Relaxed structures: Pnma Li3PO4(110) on Pna21 ZnSiN2(120)

1 cell of Li3PO4(110) on 1 of ZnSiN2(120), with [001] along [001]; the film is strained by +2.9% and +1.1% in the plane and −1.3% along its normal. The learned potential PET-MAD placed the film on the substrate, for up to three pairs of terminations. DFT then relaxed up to 6 Å on each side of the interface, with the rest of the substrate held and the rest of the film rigid, and the same atoms of each slab alone.

The interface (42 Li, 56 N, 56 O, 14 P, 28 Si and 28 Zn atoms), relaxed in r2SCAN+rVV10:
224
Lattice="5.0186 0 0 0 12.1801 0 0 0 51.2" pbc="T T F"
N 3.226 1.043 6.722
N 2.989 9.903 6.847
N 3.272 4.251 7.072
Zn 4.835 10.135 7.112
N 2.982 7.072 7.201
Zn 4.889 7.108 7.219
Si 4.744 1.057 7.264
Si 4.874 4.069 7.309
Zn 2.453 11.614 7.505
N 0.506 2.55 7.618
Zn 2.483 2.528 7.707
N 0.78 5.401 7.714
Si 2.527 5.587 7.848
Si 2.53 8.623 7.83
N 0.499 11.882 7.931
N 0.771 8.619 8.063
N 3.276 8.717 9.452
N 2.964 5.449 9.565
Si 5.004 8.747 9.626
Si 5.011 11.761 9.638
Zn 4.989 5.671 9.719
N 3.297 11.938 9.699
N 2.98 2.573 9.832
Zn 4.992 2.558 9.769
N 0.497 10.257 10.335
N 0.783 0.885 10.47
Si 2.529 1.035 10.542
Zn 2.518 7.208 10.524
Zn 2.534 10.252 10.502
Si 2.513 4.092 10.552
N 0.488 7.387 10.61
N 0.766 4.111 10.735
N 3.28 4.243 12.104
N 2.985 0.962 12.24
Zn 0 1.159 12.322
Si 5.015 4.251 12.29
Si 5.015 7.296 12.289
Zn 0 10.291 12.316
N 3.28 7.456 12.385
N 2.985 10.27 12.528
N 0.476 5.775 13.002
N 0.771 8.589 13.146
Zn 2.51 2.705 13.209
Zn 2.51 5.754 13.215
Si 2.506 8.749 13.241
Si 2.506 11.793 13.24
N 0.476 2.902 13.291
N 0.771 11.801 13.426
N 3.28 11.934 14.785
N 2.985 8.653 14.92
Si 5.015 2.806 14.97
Zn 0 5.801 14.996
Zn 0 8.85 15.002
Si 5.015 11.942 14.971
N 3.28 2.966 15.065
N 2.985 5.78 15.209
N 0.476 1.286 15.683
N 0.771 4.099 15.826
Zn 2.51 1.264 15.895
Si 2.506 4.26 15.922
Si 2.506 7.304 15.921
Zn 2.51 10.396 15.889
N 0.476 10.593 15.971
N 0.771 7.312 16.107
N 3.28 7.445 17.465
N 2.985 4.164 17.601
Zn 0 1.312 17.677
Zn 0 4.361 17.683
Si 5.015 7.453 17.651
Si 5.015 10.497 17.651
N 3.28 10.657 17.746
N 2.985 1.291 17.889
N 0.476 8.976 18.364
N 0.771 11.79 18.507
Si 2.506 2.814 18.601
Zn 2.51 5.907 18.57
Zn 2.51 8.955 18.576
Si 2.506 11.95 18.602
N 0.476 6.104 18.652
N 0.771 2.822 18.788
N 3.273 2.943 20.153
Si 5.014 2.965 20.331
Si 0.01 6.028 20.336
N 2.99 11.863 20.291
N 3.29 6.182 20.422
Zn 0.02 9.005 20.382
Zn 0.01 12.036 20.382
N 3.002 8.981 20.571
N 0.473 4.488 21.018
Zn 2.489 1.422 21.219
Zn 2.489 4.491 21.163
N 0.786 7.311 21.182
N 0.453 1.621 21.344
Si 2.509 7.466 21.284
Si 2.5 10.494 21.27
N 0.771 10.523 21.469
N 3.289 10.617 22.835
Zn 5.008 4.538 23.008
N 3.013 7.358 22.994
Si 0.024 1.499 23.055
N 2.99 4.504 23.144
Si 0.024 10.616 23.095
N 3.294 1.681 23.238
Zn 0 7.634 23.172
Zn 2.389 12.148 23.615
N 0.482 12.177 23.708
N 0.775 2.825 23.848
Si 2.441 3.041 23.811
Si 2.357 5.984 23.797
Zn 2.343 9.088 23.781
N 0.729 6.017 24.015
N 0.477 9.313 24.074
O 3.026 5.788 25.515
Li 0.118 3.035 25.643
O 2.928 3.271 25.557
Li 4.96 5.998 25.652
Li 3.162 1.455 26.434
P 2.511 4.58 26.37
O 1 4.594 26.546
O 5.002 1.551 26.749
O 3.226 4.57 27.715
O 2.168 1.458 28.05
P 0.612 1.468 28.137
Li 0.694 10.64 28.137
Li 0.121 4.459 28.203
O 2.609 7.895 28.337
Li 0.725 7.712 28.371
O 2.579 10.431 28.392
O 0.14 0.172 28.838
O 0.161 2.71 28.947
Li 3.144 2.872 28.969
Li 2.664 6.111 28.963
P 3.148 9.157 29.029
O 4.712 9.179 28.964
Li 3.124 12.153 28.965
O 0.621 5.981 29.237
O 2.712 9.127 30.527
P 0.094 5.994 30.699
O 3.563 5.978 30.675
Li 0.649 9.094 30.695
Li 0.124 0.035 30.779
Li 0.092 2.967 30.81
O 3.131 0.278 30.895
O 3.105 2.809 30.922
O 0.609 4.729 31.422
O 0.614 7.261 31.405
O 1.051 1.524 31.622
P 2.598 1.525 31.627
Li 2.604 4.559 31.586
Li 2.649 7.496 31.554
Li 3.163 10.639 31.62
O 0.149 10.541 31.84
O 3.113 1.523 33.084
Li 0.098 1.427 33.304
Li 0.659 7.508 33.334
P 0.664 10.542 33.296
O 2.212 10.544 33.3
Li 0.615 4.573 33.368
O 2.642 4.809 33.496
O 2.666 7.356 33.508
O 0.156 9.259 34
O 0.137 11.806 34.01
Li 3.123 12.041 34.141
Li 2.609 3.005 34.204
P 3.173 6.071 34.211
O 4.721 6.068 34.207
Li 3.167 9.104 34.171
O 0.604 2.907 34.424
O 2.657 6.072 35.667
P 0.09 2.908 35.88
O 3.561 2.911 35.885
Li 0.655 5.974 35.89
Li 0.095 12.055 35.919
Li 0.14 9.117 35.954
O 3.127 9.356 36.081
O 3.107 11.902 36.096
O 0.596 1.624 36.583
O 0.621 4.169 36.595
Li 2.649 4.408 36.724
Li 2.604 1.472 36.756
Li 3.163 7.551 36.79
O 1.051 10.617 36.792
P 2.598 10.617 36.797
O 0.149 7.454 37.009
O 3.113 10.616 38.253
Li 0.615 1.485 38.538
Li 0.659 4.42 38.504
P 0.664 7.455 38.466
O 2.212 7.456 38.47
Li 0.098 10.52 38.474
O 2.642 1.722 38.666
O 2.666 4.268 38.678
O 0.152 6.176 39.173
O 0.129 8.71 39.181
Li 3.166 6.019 39.341
Li 3.148 8.934 39.278
Li 2.618 12.087 39.336
P 3.175 2.988 39.379
O 4.721 2.984 39.388
O 0.56 12.026 39.533
O 2.656 2.995 40.841
P 0.114 11.996 41.024
Li 0.597 2.883 41.125
Li 0.142 6.034 41.117
Li 0.101 8.991 41.085
O 3.567 11.986 41.079
O 3.113 6.275 41.249
O 3.115 8.804 41.22
Li 2.538 1.283 41.625
O 0.663 1.063 41.723
Li 2.534 10.51 41.731
O 0.659 10.711 41.659
Li 3.118 4.484 41.963
P 2.599 7.549 41.965
O 1.049 7.551 41.965
O 0.16 4.41 42.206
O 3.13 7.568 43.406
Li 0.042 7.392 43.546
P 0.596 4.417 43.704
O 2.171 4.396 43.751
Li 3.178 5.939 44.301
O 0.033 3.196 44.419
O 0.083 5.717 44.354
Li 3.259 3.117 44.519

The strained slab of Pnma Li3PO4(110) alone (42 Li, 56 O and 14 P atoms), relaxed in r2SCAN+rVV10:
112
Lattice="5.0186 0 0 0 12.1801 0 0 0 32" pbc="T T F"
Li 0.016 5.835 6.471
O 3.24 5.747 6.61
Li 0.09 3.006 6.719
O 3.183 3.228 6.677
P 2.67 4.53 7.326
O 1.094 4.553 7.273
Li 3.215 1.557 7.486
O 0.124 1.382 7.638
O 3.098 4.535 8.825
P 0.66 1.403 9.078
O 2.213 1.399 9.073
Li 0.143 4.466 9.056
O 2.587 7.886 9.331
Li 0.725 10.618 9.303
Li 0.717 7.656 9.413
O 2.6 10.418 9.382
O 0.149 0.147 9.826
O 0.15 2.676 9.795
Li 3.12 2.913 9.923
Li 2.667 6.06 9.918
P 3.143 9.133 10.025
O 4.71 9.14 9.964
Li 3.16 12.14 9.958
O 0.599 5.94 10.199
O 2.704 9.115 11.519
Li 0.101 2.941 11.706
P 0.087 5.956 11.663
O 3.558 5.966 11.663
Li 0.64 9.045 11.704
Li 0.117 0.03 11.771
O 3.133 0.251 11.872
O 3.113 2.784 11.879
O 0.601 4.688 12.383
O 0.627 7.221 12.367
Li 2.605 4.542 12.548
Li 2.65 7.478 12.516
O 1.052 1.507 12.585
P 2.599 1.507 12.589
Li 3.164 10.621 12.582
O 0.15 10.524 12.802
O 3.114 1.506 14.046
Li 0.099 1.41 14.266
Li 0.616 4.555 14.331
Li 0.66 7.49 14.297
P 0.666 10.525 14.258
O 2.213 10.526 14.262
O 2.643 4.792 14.459
O 2.667 7.338 14.471
O 0.157 9.242 14.962
O 0.138 11.788 14.972
Li 3.169 9.086 15.133
Li 3.124 12.024 15.103
Li 2.61 2.988 15.166
P 3.174 6.054 15.173
O 4.722 6.05 15.17
O 0.605 2.89 15.386
O 2.658 6.054 16.629
P 0.091 2.891 16.842
O 3.562 2.894 16.847
Li 0.657 5.957 16.852
Li 0.141 9.099 16.916
Li 0.096 12.037 16.881
O 3.128 9.338 17.043
O 3.108 11.884 17.058
O 0.597 1.607 17.545
O 0.622 4.152 17.558
Li 2.605 1.454 17.718
Li 2.65 4.39 17.686
Li 3.164 7.534 17.752
O 1.052 10.599 17.754
P 2.599 10.6 17.759
O 0.15 7.436 17.972
O 3.114 10.598 19.215
P 0.666 7.437 19.428
O 2.213 7.438 19.432
Li 0.099 10.502 19.436
Li 0.616 1.468 19.5
Li 0.66 4.403 19.466
O 2.643 1.704 19.628
O 2.667 4.25 19.64
O 0.153 6.159 20.136
O 0.13 8.693 20.143
Li 3.149 8.916 20.24
P 3.177 2.971 20.341
Li 3.167 6.001 20.303
Li 2.619 12.069 20.298
O 4.722 2.967 20.35
O 0.561 12.009 20.496
O 2.657 2.978 21.803
Li 0.102 8.974 22.047
P 0.115 11.979 21.986
O 3.568 11.969 22.041
Li 0.598 2.866 22.087
Li 0.143 6.016 22.079
O 3.114 6.258 22.211
O 3.116 8.786 22.183
Li 2.539 1.265 22.587
O 0.66 10.693 22.621
O 0.664 1.045 22.686
Li 2.535 10.492 22.693
Li 3.119 4.467 22.925
O 1.05 7.534 22.927
P 2.601 7.531 22.927
O 0.162 4.392 23.168
O 3.131 7.551 24.368
Li 0.043 7.375 24.508
P 0.597 4.399 24.667
O 2.172 4.379 24.713
O 0.084 5.7 25.316
Li 3.179 5.921 25.263
O 0.034 3.179 25.381
Li 3.26 3.099 25.481

The interface (42 Li, 56 N, 56 O, 14 P, 28 Si and 28 Zn atoms), relaxed in r2SCAN+rVV10:
224
Lattice="5.0186 0 0 0 12.1801 0 0 0 51.2" pbc="T T F"
N 3.226 1.043 6.804
N 2.989 9.903 6.929
N 3.272 4.251 7.154
Zn 4.835 10.135 7.194
Si 4.744 1.057 7.346
N 2.982 7.072 7.283
Zn 4.889 7.108 7.301
Si 4.874 4.069 7.39
Zn 2.453 11.614 7.587
N 0.506 2.55 7.7
Zn 2.483 2.528 7.789
N 0.78 5.401 7.796
Si 2.527 5.587 7.93
Si 2.53 8.623 7.912
N 0.499 11.882 8.013
N 0.771 8.619 8.145
N 3.276 8.717 9.534
N 2.964 5.449 9.646
Si 5.004 8.747 9.708
Si 5.011 11.761 9.719
Zn 4.989 5.671 9.801
N 3.297 11.938 9.781
N 2.98 2.573 9.914
Zn 4.992 2.558 9.851
N 0.497 10.257 10.417
N 0.783 0.885 10.551
Si 2.529 1.035 10.624
Si 2.513 4.092 10.634
Zn 2.518 7.208 10.606
Zn 2.534 10.252 10.584
N 0.488 7.387 10.692
N 0.766 4.111 10.817
N 3.28 4.243 12.186
N 2.985 0.962 12.322
Zn 0 1.159 12.404
Si 5.015 4.251 12.372
Si 5.015 7.296 12.371
Zn 0 10.291 12.398
N 3.28 7.456 12.466
N 2.985 10.27 12.61
N 0.476 5.775 13.084
N 0.771 8.589 13.227
Zn 2.51 2.705 13.29
Zn 2.51 5.754 13.296
Si 2.506 8.749 13.323
Si 2.506 11.793 13.322
N 0.476 2.902 13.372
N 0.771 11.801 13.508
N 3.28 11.934 14.867
N 2.985 8.653 15.002
Si 5.015 2.806 15.052
N 3.28 2.966 15.147
Zn 0 5.801 15.078
Zn 0 8.85 15.084
Si 5.015 11.942 15.053
N 2.985 5.78 15.29
N 0.476 1.286 15.765
N 0.771 4.099 15.908
Zn 2.51 1.264 15.977
Si 2.506 4.26 16.003
Si 2.506 7.304 16.003
Zn 2.51 10.396 15.971
N 0.476 10.593 16.053
N 0.771 7.312 16.189
N 3.28 7.445 17.547
N 2.985 4.164 17.683
Si 5.015 7.453 17.733
Si 5.015 10.497 17.732
Zn 0 1.312 17.759
Zn 0 4.361 17.765
N 3.28 10.657 17.828
N 2.985 1.291 17.971
N 0.476 8.976 18.445
N 0.771 11.79 18.589
Si 2.506 2.814 18.683
Zn 2.51 5.907 18.652
N 0.476 6.104 18.734
Zn 2.51 8.955 18.658
Si 2.506 11.95 18.684
N 0.771 2.822 18.869
N 3.275 2.949 20.235
Si 5.018 2.968 20.424
Si 0.01 6.005 20.406
Zn 0.014 9.025 20.437
N 2.982 11.864 20.379
N 3.296 6.184 20.494
Zn 0.009 12.036 20.475
N 3.003 8.992 20.648
N 0.473 4.49 21.122
N 0.799 7.316 21.205
Zn 2.492 1.437 21.314
Zn 2.494 4.496 21.266
Si 2.522 7.468 21.349
N 0.451 1.611 21.427
Si 2.492 10.5 21.359
N 0.762 10.503 21.579
N 3.265 10.619 22.935
Zn 0.01 7.584 23.024
Si 0.027 1.507 23.148
N 3.015 7.379 23.053
Zn 0.009 4.592 23.196
N 2.998 4.55 23.227
Si 5.018 10.602 23.202
N 3.299 1.704 23.323
Zn 2.383 0.002 23.71
Zn 2.304 9.084 23.826
N 0.469 12.165 23.799
N 0.798 2.835 23.905
Si 2.463 3.088 23.901
Si 2.372 6.018 23.938
N 0.738 6.122 24.163
N 0.414 9.237 24.164
Li 0.023 7.532 25.331
O 3.11 5.929 25.543
O 2.82 3.373 25.629
Li 0.647 3.014 25.811
P 3.397 4.66 26.409
Li 2.817 1.586 26.572
O 4.87 4.464 26.617
O 0.965 1.505 26.841
O 2.685 4.729 27.758
P 0.359 1.51 28.243
O 3.82 1.541 28.166
Li 0.82 4.55 28.189
Li 0.293 10.709 28.271
O 3.45 7.981 28.377
Li 0.301 7.719 28.527
O 3.422 10.513 28.46
O 0.813 0.225 28.977
O 0.85 2.767 29
Li 2.851 2.999 29.042
Li 3.31 6.17 29
O 1.318 9.216 29.03
Li 2.869 0.052 29.062
P 2.884 9.223 29.09
O 0.334 6.01 29.335
O 3.318 9.184 30.587
O 2.439 6.036 30.741
P 0.889 6.035 30.783
Li 0.36 9.143 30.783
Li 0.869 0.097 30.889
Li 0.899 3.022 30.872
O 2.878 0.33 30.985
O 2.906 2.864 31.002
O 0.39 4.774 31.522
O 0.376 7.31 31.486
Li 3.362 7.552 31.635
P 3.412 1.581 31.708
O 4.96 1.581 31.704
Li 3.407 4.616 31.667
Li 2.847 10.695 31.701
O 0.843 10.598 31.921
O 2.898 1.58 33.165
Li 0.894 1.484 33.385
Li 0.377 4.629 33.45
Li 0.333 7.564 33.416
P 0.328 10.599 33.377
O 3.799 10.6 33.381
O 3.369 4.866 33.578
O 3.344 7.412 33.59
O 0.836 9.316 34.081
O 0.856 11.862 34.091
Li 2.887 12.098 34.222
Li 3.402 3.062 34.285
O 1.29 6.124 34.289
P 2.838 6.128 34.292
Li 2.843 9.16 34.252
O 0.388 2.964 34.505
O 3.353 6.128 35.748
P 0.902 2.965 35.962
O 2.45 2.968 35.966
Li 0.337 6.031 35.971
Li 0.852 9.173 36.035
Li 0.897 12.111 36
O 2.884 9.412 36.162
O 2.903 11.958 36.177
O 0.396 1.681 36.664
O 0.371 4.226 36.677
Li 3.407 1.528 36.837
Li 3.362 4.464 36.805
Li 2.847 7.608 36.871
P 3.412 10.674 36.878
O 4.96 10.673 36.873
O 0.843 7.51 37.091
O 2.898 10.672 38.335
P 0.328 7.511 38.547
Li 0.377 1.542 38.619
Li 0.333 4.477 38.585
O 3.799 7.512 38.551
Li 0.894 10.576 38.555
O 3.369 1.778 38.748
O 3.344 4.324 38.76
O 0.84 6.233 39.248
O 0.859 8.771 39.267
Li 2.845 6.077 39.437
Li 2.856 8.957 39.385
Li 3.378 12.156 39.424
O 1.292 3.023 39.464
P 2.838 3.047 39.457
O 0.427 12.108 39.697
O 3.375 3.04 40.906
Li 0.36 3.031 41.155
Li 0.85 6.073 41.219
Li 0.906 8.983 41.209
P 0.898 12.03 41.166
O 2.457 12.061 41.227
O 2.882 6.343 41.302
O 2.898 8.856 41.324
Li 3.467 1.41 41.739
Li 3.496 10.515 41.819
O 0.362 10.755 41.807
O 0.354 1.088 41.937
Li 2.842 4.528 42.1
P 3.395 7.577 42.074
O 4.949 7.589 42.078
O 0.886 4.444 42.225
O 2.846 7.592 43.5
Li 0.766 1.553 43.687
P 0.352 4.432 43.715
O 3.841 4.554 43.656
Li 0.937 7.306 43.671
O 0.775 3.114 44.351
O 0.957 5.643 44.447
Li 2.82 5.844 44.443

The strained slab of Pnma Li3PO4(110) alone (42 Li, 56 O and 14 P atoms), relaxed in r2SCAN+rVV10:
112
Lattice="5.0186 0 0 0 12.1801 0 0 0 32" pbc="T T F"
Li 0.93 3.233 6.655
O 2.801 3.431 6.673
O 2.989 5.96 6.779
Li 2.822 1.761 7.435
P 3.405 4.64 7.412
Li 3.013 7.543 7.406
O 4.934 4.512 7.472
O 0.918 1.5 7.624
O 2.868 4.614 8.899
P 0.36 1.498 9.047
O 3.824 1.481 9.034
Li 0.912 4.537 9.028
O 3.403 7.975 9.178
O 3.397 10.49 9.308
Li 0.26 10.731 9.271
Li 0.288 7.66 9.381
O 0.854 0.213 9.79
O 0.866 2.727 9.831
Li 2.853 0.078 9.902
Li 2.9 2.982 9.901
O 1.297 9.188 9.891
Li 3.389 6.039 9.964
P 2.859 9.215 9.952
O 0.381 6.026 10.229
O 3.329 9.139 11.423
Li 0.899 0.111 11.732
Li 0.908 3.003 11.696
P 0.919 6.031 11.678
O 2.467 6.048 11.667
Li 0.38 9.101 11.686
O 2.9 0.299 11.857
O 2.918 2.836 11.88
O 0.414 4.764 12.398
O 0.389 7.304 12.381
Li 3.425 4.591 12.539
Li 3.381 7.528 12.507
P 3.431 1.557 12.58
O 4.979 1.556 12.575
Li 2.866 10.671 12.573
O 0.861 10.574 12.793
O 2.917 1.556 14.037
P 0.346 10.575 14.249
Li 0.913 1.46 14.257
Li 0.396 4.605 14.321
Li 0.352 7.54 14.287
O 3.817 10.576 14.253
O 3.387 4.842 14.449
O 3.363 7.388 14.461
O 0.855 9.292 14.953
O 0.874 11.838 14.963
Li 2.862 9.136 15.124
Li 2.906 12.073 15.094
Li 3.421 3.038 15.156
O 1.309 6.1 15.16
P 2.857 6.104 15.164
O 0.407 2.94 15.377
O 3.372 6.104 16.62
P 0.921 2.941 16.833
O 2.469 2.944 16.838
Li 0.355 6.006 16.843
Li 0.87 9.149 16.907
Li 0.916 12.087 16.872
O 2.903 9.388 17.033
O 2.922 11.934 17.049
O 0.415 1.656 17.536
O 0.389 4.201 17.548
Li 3.425 1.504 17.709
Li 3.381 4.44 17.677
Li 2.866 7.583 17.743
P 3.431 10.649 17.75
O 4.979 10.649 17.745
O 0.861 7.486 17.962
O 2.917 10.648 19.206
P 0.346 7.487 19.419
O 3.817 7.488 19.423
Li 0.913 10.552 19.427
Li 0.396 1.517 19.491
Li 0.352 4.452 19.457
O 3.387 1.754 19.619
O 3.363 4.3 19.631
O 0.859 6.208 20.119
O 0.878 8.747 20.138
O 1.31 2.999 20.335
P 2.856 3.023 20.329
Li 2.863 6.052 20.309
Li 2.874 8.933 20.257
Li 3.396 12.132 20.296
O 0.445 12.084 20.568
O 3.394 3.016 21.777
Li 0.378 3.007 22.027
P 0.917 12.005 22.037
Li 0.869 6.049 22.091
Li 0.925 8.958 22.081
O 2.475 12.037 22.099
O 2.901 6.318 22.174
O 2.917 8.832 22.196
Li 3.486 1.385 22.61
Li 3.514 10.491 22.69
O 0.381 10.73 22.679
O 0.373 1.064 22.809
P 3.414 7.553 22.946
O 4.968 7.565 22.949
Li 2.86 4.503 22.972
O 0.904 4.42 23.096
O 2.864 7.567 24.372
O 3.859 4.53 24.528
Li 0.956 7.282 24.543
Li 0.784 1.529 24.559
P 0.37 4.407 24.587
O 0.794 3.089 25.222
O 0.976 5.618 25.318
Li 2.839 5.82 25.315

The interface (42 Li, 56 N, 56 O, 14 P, 28 Si and 28 Zn atoms), relaxed in r2SCAN+rVV10:
224
Lattice="5.0186 0 0 0 12.1801 0 0 0 51.84" pbc="T T F"
N 3.226 1.043 6.816
N 2.989 9.903 6.941
N 3.272 4.251 7.166
Zn 4.835 10.135 7.205
N 2.982 7.072 7.295
Zn 4.889 7.108 7.313
Si 4.744 1.057 7.358
Si 4.874 4.069 7.402
Zn 2.453 11.614 7.599
N 0.506 2.55 7.712
Zn 2.483 2.528 7.801
N 0.78 5.401 7.808
Si 2.527 5.587 7.941
Si 2.53 8.623 7.924
N 0.499 11.882 8.024
N 0.771 8.619 8.157
N 3.276 8.717 9.546
N 2.964 5.449 9.658
Si 5.004 8.747 9.72
Si 5.011 11.761 9.731
Zn 4.989 5.671 9.813
N 3.297 11.938 9.793
N 2.98 2.573 9.926
Zn 4.992 2.558 9.863
N 0.497 10.257 10.428
N 0.783 0.885 10.563
Si 2.529 1.035 10.636
Si 2.513 4.092 10.646
Zn 2.518 7.208 10.618
Zn 2.534 10.252 10.596
N 0.488 7.387 10.704
N 0.766 4.111 10.829
N 3.28 4.243 12.198
N 2.985 0.962 12.333
Zn 0 1.159 12.415
Si 5.015 4.251 12.384
Si 5.015 7.296 12.383
Zn 0 10.291 12.409
N 3.28 7.456 12.478
N 2.985 10.27 12.621
N 0.476 5.775 13.096
N 0.771 8.589 13.239
Zn 2.51 2.705 13.302
Zn 2.51 5.754 13.308
Si 2.506 8.749 13.335
Si 2.506 11.793 13.334
N 0.476 2.902 13.384
N 0.771 11.801 13.52
N 3.28 11.934 14.878
N 2.985 8.653 15.014
Si 5.015 2.806 15.063
Zn 0 5.801 15.09
Zn 0 8.85 15.096
Si 5.015 11.942 15.065
N 3.28 2.966 15.159
N 2.985 5.78 15.302
N 0.476 1.286 15.777
N 0.771 4.099 15.92
Zn 2.51 1.264 15.989
Si 2.506 4.26 16.015
Si 2.506 7.304 16.014
Zn 2.51 10.396 15.983
N 0.476 10.593 16.065
N 0.771 7.312 16.201
N 3.28 7.445 17.559
N 2.985 4.164 17.695
Si 5.015 7.453 17.745
Si 5.015 10.497 17.744
Zn 0 1.312 17.771
Zn 0 4.361 17.777
N 3.28 10.657 17.84
N 2.985 1.291 17.983
N 0.476 8.976 18.457
N 0.771 11.79 18.601
Si 2.506 2.814 18.695
Zn 2.51 5.907 18.663
N 0.476 6.104 18.745
Zn 2.51 8.955 18.669
Si 2.506 11.95 18.696
N 0.771 2.822 18.881
N 3.28 2.944 20.243
Si 0.001 2.951 20.427
Si 0.009 6.031 20.427
N 2.989 11.87 20.384
N 3.288 6.179 20.513
Zn 0.017 8.993 20.496
Zn 0.01 12.054 20.482
N 2.994 8.986 20.662
N 0.478 4.488 21.107
Zn 2.497 4.474 21.234
Zn 2.497 1.431 21.345
N 0.777 7.285 21.311
Si 2.495 7.473 21.348
Si 2.49 10.508 21.36
N 0.461 1.631 21.456
N 0.761 10.525 21.553
N 3.273 10.622 22.929
Zn 4.999 4.509 23.051
N 2.964 7.344 23.074
Si 0.021 1.512 23.185
Si 0.01 10.621 23.179
N 3.286 1.699 23.292
N 2.994 4.509 23.263
Zn 4.944 7.557 23.506
Si 2.215 5.955 23.705
Zn 2.394 12.175 23.736
Zn 2.306 9.103 23.829
N 0.481 12.172 23.796
N 0.774 2.844 23.98
Si 2.454 3.024 23.998
N 0.451 9.295 24.134
N 0.701 5.894 24.337
Li 0.093 4.026 25.465
O 3.076 3.285 25.574
P 2.59 3.458 27.077
O 1.061 3.601 27.079
Li 2.601 9.733 27.234
Li 2.515 0.466 27.258
O 0.724 10.038 27.328
O 0.663 0.374 27.45
O 3.285 4.684 27.64
O 3.05 2.186 27.796
Li 0.081 2.066 27.89
Li 0.672 8.315 27.941
O 3.574 11.224 27.928
Li 0.094 4.923 28.003
P 0.118 11.246 28.032
O 2.584 8.075 28.16
O 0.513 11.192 29.54
Li 3.13 5.074 29.616
P 3.135 8.049 29.59
O 4.694 8.025 29.556
Li 2.611 11.113 29.666
Li 3.118 2.113 29.751
O 0.096 2.379 29.827
O 0.128 4.905 29.862
O 2.632 6.779 30.328
O 2.648 9.302 30.36
O 2.19 3.621 30.538
Li 0.635 6.654 30.516
Li 0.578 9.529 30.482
Li 0.081 0.544 30.558
P 0.64 3.618 30.56
O 3.088 0.463 30.768
O 0.127 3.623 32.016
O 1.031 0.463 32.233
P 2.578 0.46 32.229
Li 3.144 3.526 32.239
Li 2.629 6.669 32.302
Li 2.583 9.606 32.267
O 0.596 6.908 32.429
O 0.577 9.454 32.444
O 3.11 1.721 32.944
O 3.084 11.356 32.932
Li 0.118 1.96 33.072
Li 0.633 5.103 33.138
P 0.068 8.169 33.145
O 3.539 8.168 33.141
Li 0.074 11.203 33.105
O 2.638 5.006 33.358
O 0.582 8.168 34.602
P 3.153 5.007 34.815
O 4.7 5.008 34.818
Li 2.586 8.072 34.823
Li 3.147 1.972 34.853
Li 3.103 11.217 34.887
O 0.136 1.82 35.027
O 0.112 11.454 35.015
O 2.644 3.724 35.518
O 2.625 6.27 35.528
P 0.642 0.535 35.729
O 2.19 0.532 35.726
Li 0.637 3.568 35.69
Li 0.593 6.505 35.66
Li 0.078 9.65 35.722
O 3.093 9.552 35.942
O 0.127 0.536 37.186
Li 3.144 0.438 37.409
Li 2.583 6.519 37.437
O 1.031 9.556 37.403
P 2.578 9.553 37.399
Li 2.629 3.581 37.472
O 0.596 3.82 37.599
O 0.577 6.366 37.614
O 3.084 8.268 38.102
O 3.11 10.813 38.114
Li 0.118 11.052 38.242
Li 0.633 2.015 38.308
P 0.068 5.081 38.315
O 3.539 5.081 38.311
Li 0.074 8.116 38.274
O 2.638 1.918 38.528
O 0.582 5.078 39.777
P 3.164 1.927 39.976
O 4.709 1.917 39.978
Li 2.594 5.006 39.992
Li 3.089 8.164 40.038
Li 3.134 11.086 40.016
O 0.128 8.394 40.171
O 0.114 10.923 40.2
O 2.645 0.655 40.693
O 2.638 3.182 40.702
Li 0.621 3.398 40.805
Li 0.592 0.469 40.931
Li 0.104 6.588 40.867
P 0.621 9.655 40.926
O 2.178 9.67 40.945
O 3.052 6.529 41.084
O 0.077 9.618 42.361
Li 3.197 9.407 42.498
Li 2.541 0.782 42.569
Li 2.615 3.506 42.591
O 1.042 6.489 42.627
P 2.604 6.488 42.575
O 0.572 3.326 42.729
O 0.652 0.818 42.808
O 3.146 5.2 43.207
Li 0.008 5.009 43.255
O 3.157 7.724 43.301
Li 0.054 7.976 43.262
P 0.126 2.063 43.535
O 3.572 2.035 43.566
O 0.676 2.176 44.953
Li 2.484 2.219 45.051
